Relaxed structures: Rh(111) on TiN(001) (rock salt structure)

The metal film is strained to fit the substrate, and the learned potential PET-MAD placed it. DFT then relaxed the substrate's upper half and the film's two nearest planes, with the rest of the film rigid.

The substrate's slab alone (40 N and 40 Ti atoms), relaxed in r2SCAN+rVV10:
80
Lattice="2.9876 8.9629 0 -8.9629 2.9876 0 0 0 26.4902" pbc="T T F"
N 0 0 5.5
N -5.976 2.987 5.5
N -2.988 2.987 5.5
N 0 2.987 5.5
N -5.976 5.975 5.5
N -2.988 5.975 5.5
N 0 5.975 5.5
N -5.976 8.963 5.5
N -2.988 8.963 5.5
N 0 8.963 5.5
Ti -4.482 1.493 5.66
Ti -1.494 1.493 5.66
Ti -7.469 4.481 5.66
Ti -4.482 4.481 5.66
Ti -1.494 4.481 5.66
Ti 1.494 4.481 5.66
Ti -4.482 7.469 5.66
Ti -1.494 7.469 5.66
Ti 1.493 7.469 5.66
Ti -4.482 10.456 5.66
Ti 0 0 7.657
N -4.481 1.494 7.657
N -1.494 1.494 7.657
Ti -5.975 2.988 7.657
Ti -2.988 2.988 7.657
Ti 0 2.988 7.657
N -7.469 4.481 7.657
N -4.481 4.481 7.657
N -1.494 4.481 7.657
N 1.494 4.481 7.657
Ti -5.975 5.975 7.657
Ti -2.988 5.975 7.657
Ti 0 5.975 7.657
N -4.482 7.469 7.657
N -1.494 7.469 7.657
N 1.494 7.469 7.657
Ti -5.975 8.963 7.657
Ti -2.988 8.963 7.657
Ti 0 8.963 7.657
N -4.481 10.457 7.657
Ti -4.481 1.494 9.746
Ti -1.493 1.494 9.746
Ti -7.469 4.481 9.746
Ti -4.481 4.481 9.746
Ti -1.493 4.481 9.746
Ti 1.494 4.481 9.746
Ti -4.481 7.469 9.746
Ti -1.493 7.469 9.746
Ti 1.494 7.469 9.746
Ti -4.481 10.457 9.746
N 0 0 9.786
N -5.975 2.988 9.786
N -2.987 2.988 9.786
N 0 2.988 9.786
N -5.975 5.975 9.786
N -2.987 5.975 9.786
N 0 5.975 9.786
N -5.975 8.963 9.786
N -2.987 8.963 9.786
N 0 8.963 9.786
Ti 0.001 0 11.768
Ti -5.975 2.988 11.768
Ti -2.987 2.988 11.768
Ti 0.001 2.988 11.768
Ti -5.975 5.976 11.768
Ti -2.987 5.976 11.768
Ti 0.001 5.976 11.768
Ti -5.975 8.963 11.768
Ti -2.987 8.963 11.768
Ti 0.001 8.963 11.768
N -4.481 1.494 11.925
N -1.493 1.494 11.925
N -7.468 4.482 11.925
N -4.481 4.482 11.925
N -1.493 4.482 11.925
N 1.494 4.482 11.925
N -4.481 7.469 11.925
N -1.493 7.469 11.925
N 1.494 7.469 11.925
N -4.481 10.457 11.925

The strained film alone (60 Rh atoms), relaxed in r2SCAN+rVV10:
60
Lattice="2.9876 8.9629 0 -8.9629 2.9876 0 0 0 26.4902" pbc="T T F"
Rh -0.183 1.926 14.216
Rh -4.764 2.125 14.216
Rh -2.374 3.32 14.216
Rh -6.955 3.519 14.216
Rh 0.016 4.515 14.216
Rh -4.565 4.715 14.216
Rh -2.175 5.91 14.216
Rh -6.756 6.109 14.216
Rh 0.215 7.105 14.216
Rh -4.366 7.304 14.216
Rh 2.605 8.3 14.216
Rh -1.976 8.499 14.216
Rh -6.557 8.698 14.216
Rh 0.414 9.694 14.216
Rh -4.167 9.893 14.216
Rh -1.703 1.974 16.409
Rh -6.284 2.174 16.409
Rh 0.687 3.169 16.409
Rh -3.894 3.369 16.409
Rh -8.475 3.568 16.409
Rh -1.504 4.564 16.409
Rh -6.085 4.763 16.409
Rh 0.886 5.759 16.409
Rh -3.695 5.958 16.409
Rh -1.305 7.153 16.409
Rh -5.886 7.352 16.409
Rh 1.085 8.348 16.409
Rh -3.496 8.547 16.409
Rh -1.106 9.742 16.409
Rh -5.687 9.941 16.409
Rh -1.029 0.625 18.592
Rh -3.22 2.019 18.592
Rh -0.83 3.214 18.592
Rh -5.411 3.414 18.592
Rh -3.021 4.609 18.592
Rh -7.602 4.808 18.592
Rh -0.631 5.804 18.592
Rh -5.212 6.003 18.592
Rh 1.759 6.999 18.592
Rh -2.822 7.198 18.592
Rh -7.403 7.397 18.592
Rh -0.432 8.393 18.592
Rh -5.013 8.592 18.592
Rh -2.623 9.787 18.592
Rh -4.814 11.181 18.592
Rh -0.166 1.887 20.779
Rh -4.747 2.086 20.779
Rh -2.357 3.281 20.779
Rh -6.938 3.48 20.779
Rh 0.033 4.476 20.779
Rh -4.548 4.675 20.779
Rh -2.158 5.87 20.779
Rh -6.739 6.069 20.779
Rh 0.232 7.065 20.779
Rh -4.349 7.264 20.779
Rh 2.622 8.26 20.779
Rh -1.959 8.459 20.779
Rh -6.54 8.659 20.779
Rh 0.431 9.654 20.779
Rh -4.15 9.854 20.779
